Relaxed crystal structures

RbAgNi2F6 (Fm-3m), relaxed in r2SCAN+U:
{"group": "Fm-3m", "cell": {"a": 8.035}, "sites": [["Rb", "4a", 0, 0, 0], ["Ag", "4b", 0.5, 0.5, 0.5], ["Ni", "8c", 0.25, 0.25, 0.25], ["F", "24d", 0, 0.25, 0.25]]}

RbAgNi2F6 (P4/mmm), relaxed in r2SCAN+U:
{"group": "P4/mmm", "cell": {"a": 5.685, "c": 4.004}, "sites": [["Rb", "1b", 0, 0, 0.5], ["Ag", "1d", 0.5, 0.5, 0.5], ["Ni", "2f", 0, 0.5, 0], ["F", "2e", 0, 0.5, 0.5], ["F", "4j", 0.2583, 0.2583, 0]]}

RbNaNi2F6 (P4mm), relaxed in r2SCAN+U:
{"group": "P4mm", "cell": {"a": 5.692, "c": 4.009}, "sites": [["Rb", "1a", 0, 0, 0.5], ["Na", "1b", 0.5, 0.5, 0.3735], ["Ni", "2c", 0.5, 0, -0.0095], ["F", "2c", 0.5, 0, 0.4925], ["F", "4d", 0.2592, 0.2592, 0.0028]]}

RbAgNi2F6 (R32), relaxed in r2SCAN+U:
{"group": "R32", "cell": {"a": 5.669, "c": 13.912}, "sites": [["Ag", "3a", 0, 0, 0], ["Rb", "3b", 0, 0, 0.5], ["Ni", "6c", 0, 0, 0.2502], ["F", "9d", 0.4476, 0, 0], ["F", "9e", 0.5186, 0, 0.5]]}
